Relaxed structures: Fm-3m LuS(100) on Pnma Nb2C(011)

9 cells of LuS(100) on 2 of Nb2C(011), with [01-1] along [100]; the film is strained by +3.2% and −3.3% in the plane and +0.2% along its normal. The learned potential PET-MAD placed the film on the substrate, for up to three pairs of terminations. DFT then relaxed up to 6 Å on each side of the interface, with the rest of the substrate held and the rest of the film rigid, and the same atoms of each slab alone.

The interface (40 C, 45 Lu, 80 Nb and 45 S atoms), relaxed in r2SCAN+rVV10:
210
Lattice="0 10.9507 0 -11.6923 0 0 0 0 38.4" pbc="T T F"
Nb -10.692 7.759 6.53
Nb -4.846 7.759 6.53
Nb -7.769 8.674 6.54
Nb -1.922 8.674 6.54
C -6.729 6.779 6.825
C -0.883 6.779 6.825
C -9.65 9.648 6.822
C -3.804 9.648 6.822
Nb -8.718 0.429 7.601
Nb -2.872 0.429 7.601
Nb -11.639 5.047 7.601
Nb -5.793 5.047 7.601
Nb -8.602 5.984 7.558
Nb -2.756 5.984 7.558
Nb -11.525 10.441 7.555
Nb -5.679 10.441 7.555
C -10.54 1.384 8.068
C -4.694 1.384 8.068
C -7.615 4.091 8.067
C -1.769 4.091 8.067
Nb -6.596 2.235 8.713
Nb -0.75 2.235 8.713
Nb -9.519 3.241 8.714
Nb -3.673 3.241 8.714
Nb -6.539 7.744 8.91
Nb -0.693 7.744 8.91
Nb -9.467 8.677 8.909
Nb -3.621 8.677 8.909
C -8.439 6.803 9.508
C -2.593 6.803 9.508
C -11.363 9.624 9.508
C -5.517 9.624 9.508
Nb -10.349 0.493 10.145
Nb -4.503 0.493 10.145
Nb -7.425 4.978 10.145
Nb -1.579 4.978 10.145
Nb -10.346 5.962 10.087
Nb -4.499 5.962 10.087
Nb -7.423 10.463 10.085
Nb -1.577 10.463 10.085
C -6.408 1.365 10.71
C -0.562 1.365 10.71
C -9.33 4.107 10.71
C -3.484 4.107 10.71
Nb -8.301 2.228 11.347
Nb -2.455 2.228 11.347
Nb -11.223 3.245 11.349
Nb -5.377 3.245 11.349
Nb -8.196 7.718 11.457
Nb -2.35 7.718 11.457
Nb -11.122 8.706 11.455
Nb -5.276 8.706 11.455
C -10.087 6.836 12.085
C -4.241 6.836 12.085
C -7.164 9.59 12.085
C -1.318 9.59 12.085
Nb -6.168 0.504 12.705
Nb -0.322 0.504 12.705
Nb -9.091 4.972 12.705
Nb -3.245 4.972 12.705
Nb -6.139 5.979 12.723
Nb -0.292 5.979 12.723
Nb -9.062 10.447 12.723
Nb -3.216 10.447 12.723
C -8.066 1.361 13.342
C -2.22 1.361 13.342
C -10.989 4.114 13.342
C -5.143 4.114 13.342
Nb -7.039 3.249 13.927
Nb -9.981 2.211 13.977
Nb -4.101 2.23 13.956
Nb -1.195 3.261 13.995
Nb -9.854 7.696 14.097
Nb -3.989 7.705 14.062
Nb -6.926 8.738 14.095
Nb -1.064 8.716 14.074
C -5.887 6.844 14.692
C -0.062 6.84 14.746
C -8.849 9.568 14.733
C -2.949 9.587 14.69
Nb -7.836 0.474 15.319
Nb -1.947 0.494 15.342
Nb -4.86 4.983 15.303
Nb -7.792 6 15.303
Nb -4.854 10.44 15.261
Nb -10.753 4.997 15.372
Nb -1.966 5.991 15.351
Nb -10.757 10.398 15.374
C -9.745 1.298 15.95
C -3.839 1.328 15.932
C -6.776 4.129 15.873
C -0.953 4.156 16.001
Nb -5.753 2.223 16.457
Nb -8.68 3.241 16.464
Nb -11.626 2.22 16.56
Nb -2.858 3.241 16.573
Nb -5.65 7.711 16.671
Nb -2.752 8.732 16.665
Nb -11.596 7.712 16.792
Nb -8.651 8.659 16.759
C -7.55 6.856 17.375
C -4.652 9.518 17.369
C -1.865 6.911 17.482
C -10.57 9.498 17.505
Nb -6.548 10.455 17.704
Nb -6.569 4.975 17.792
Nb -9.527 0.393 17.884
Nb -3.712 0.425 17.882
Nb -9.423 5.936 17.944
Nb -3.711 5.9 17.906
Nb -0.788 5.078 17.985
Nb -0.744 10.494 18.076
C -5.631 1.194 18.534
C -8.369 4.217 18.489
C -11.332 1.317 18.619
C -2.713 4.184 18.637
Nb -7.521 2.225 18.72
Nb -10.229 3.222 18.779
Nb -1.5 2.382 18.936
Nb -4.565 3.043 18.919
Lu -6.81 7.837 19.502
Lu -2.751 8.231 19.692
Lu -10.554 8.355 19.717
Lu -6.862 4.583 20.832
Lu -6.545 0.732 20.875
Lu -10.798 0.931 20.877
Lu -2.829 4.64 20.934
S -8.809 6.523 20.907
S -0.889 9.903 20.893
Lu -2.9 0.802 21.05
S -8.781 2.699 21.011
S -4.764 6.491 20.962
S -0.968 6.574 20.983
S -4.708 9.796 20.963
S -8.798 10.012 20.998
Lu -10.819 4.717 21.088
S -1.035 2.73 21.312
S -4.791 2.779 21.315
S -6.802 4.584 23.634
Lu -4.857 6.414 23.625
Lu -8.753 10.016 23.641
S -10.69 0.901 23.676
S -6.809 0.884 23.665
S -2.886 0.879 23.735
Lu -8.749 2.743 23.685
S -10.675 4.577 23.73
S -2.904 4.591 23.717
Lu -8.744 6.424 23.674
Lu -0.926 6.404 23.691
S -10.694 8.211 23.709
S -6.798 8.216 23.692
S -2.885 8.209 23.722
Lu -4.843 10.006 23.664
Lu -0.931 10.011 23.661
Lu -4.854 2.717 23.806
Lu -0.941 2.744 23.806
Lu -10.686 0.913 26.379
Lu -6.789 0.913 26.379
Lu -2.891 0.913 26.379
S -8.738 2.738 26.379
S -4.84 2.738 26.379
S -0.943 2.738 26.379
Lu -10.686 4.563 26.379
Lu -6.789 4.563 26.379
Lu -2.891 4.563 26.379
S -8.738 6.388 26.379
S -4.84 6.388 26.379
S -0.943 6.388 26.379
Lu -10.686 8.213 26.379
Lu -6.789 8.213 26.379
Lu -2.891 8.213 26.379
S -8.738 10.038 26.379
S -4.84 10.038 26.379
S -0.943 10.038 26.379
S -10.688 0.912 29.016
S -6.79 0.912 29.016
S -2.893 0.912 29.016
S -10.688 4.562 29.016
S -6.79 4.562 29.016
S -2.893 4.562 29.016
S -10.688 8.213 29.016
S -6.79 8.213 29.016
S -2.893 8.213 29.016
Lu -8.738 2.736 29.079
Lu -4.841 2.736 29.079
Lu -0.944 2.736 29.079
Lu -8.738 6.386 29.079
Lu -4.841 6.386 29.079
Lu -0.944 6.386 29.079
Lu -8.738 10.036 29.079
Lu -4.841 10.036 29.079
Lu -0.944 10.036 29.079
Lu -10.685 0.907 31.578
Lu -6.787 0.907 31.578
Lu -2.89 0.907 31.578
Lu -10.685 4.557 31.578
Lu -6.787 4.557 31.578
Lu -2.89 4.557 31.578
Lu -10.685 8.207 31.578
Lu -6.787 8.207 31.578
Lu -2.89 8.207 31.578
S -8.736 2.734 31.895
S -4.839 2.734 31.895
S -0.942 2.734 31.895
S -8.736 6.384 31.895
S -4.839 6.384 31.895
S -0.942 6.384 31.895
S -8.736 10.034 31.895
S -4.839 10.034 31.895
S -0.942 10.034 31.895

The strained slab of Fm-3m LuS(100) alone (45 Lu and 45 S atoms), relaxed in r2SCAN+rVV10:
90
Lattice="0 10.9507 0 -11.6923 0 0 0 0 25.6" pbc="T T F"
S -8.816 2.696 7.294
S -4.919 2.696 7.294
S -1.021 2.696 7.294
S -8.816 6.346 7.294
S -4.919 6.346 7.294
S -1.021 6.346 7.294
S -8.816 9.996 7.294
S -4.919 9.996 7.294
S -1.021 9.996 7.294
Lu -10.765 0.87 7.666
Lu -6.867 0.87 7.666
Lu -2.97 0.87 7.666
Lu -10.765 4.521 7.666
Lu -6.867 4.521 7.666
Lu -2.97 4.521 7.666
Lu -10.765 8.171 7.666
Lu -6.867 8.171 7.666
Lu -2.97 8.171 7.666
Lu -8.816 2.696 10.071
Lu -4.919 2.696 10.071
Lu -1.021 2.696 10.071
Lu -8.816 6.346 10.071
Lu -4.919 6.346 10.071
Lu -1.021 6.346 10.071
Lu -8.816 9.997 10.071
Lu -4.919 9.997 10.071
Lu -1.021 9.997 10.071
S -10.765 0.871 10.204
S -6.867 0.871 10.204
S -2.97 0.871 10.204
S -10.765 4.521 10.204
S -6.867 4.521 10.204
S -2.97 4.521 10.204
S -10.765 8.171 10.204
S -6.867 8.171 10.204
S -2.97 8.171 10.204
Lu -10.765 0.872 12.802
Lu -6.867 0.872 12.802
Lu -2.97 0.872 12.802
S -8.816 2.697 12.802
S -4.918 2.697 12.802
S -1.021 2.697 12.802
Lu -10.765 4.522 12.802
Lu -6.867 4.522 12.802
Lu -2.97 4.522 12.802
S -8.816 6.347 12.802
S -4.918 6.347 12.802
S -1.021 6.347 12.802
Lu -10.765 8.172 12.802
Lu -6.867 8.172 12.802
Lu -2.97 8.172 12.802
S -8.816 9.998 12.802
S -4.918 9.998 12.802
S -1.021 9.998 12.802
S -10.766 0.872 15.438
S -6.869 0.872 15.438
S -2.971 0.872 15.438
S -10.766 4.522 15.438
S -6.869 4.522 15.438
S -2.971 4.522 15.438
S -10.766 8.172 15.438
S -6.869 8.172 15.438
S -2.971 8.172 15.438
Lu -8.817 2.695 15.502
Lu -4.92 2.695 15.502
Lu -1.022 2.695 15.502
Lu -8.817 6.346 15.502
Lu -4.92 6.346 15.502
Lu -1.022 6.346 15.502
Lu -8.817 9.996 15.502
Lu -4.92 9.996 15.502
Lu -1.022 9.996 15.502
Lu -10.763 0.866 18.001
Lu -6.866 0.866 18.001
Lu -2.969 0.866 18.001
Lu -10.763 4.516 18.001
Lu -6.866 4.516 18.001
Lu -2.969 4.516 18.001
Lu -10.763 8.167 18.001
Lu -6.866 8.167 18.001
Lu -2.969 8.167 18.001
S -8.815 2.693 18.318
S -4.918 2.693 18.318
S -1.02 2.693 18.318
S -8.815 6.343 18.318
S -4.918 6.343 18.318
S -1.02 6.343 18.318
S -8.815 9.993 18.318
S -4.918 9.993 18.318
S -1.02 9.993 18.318
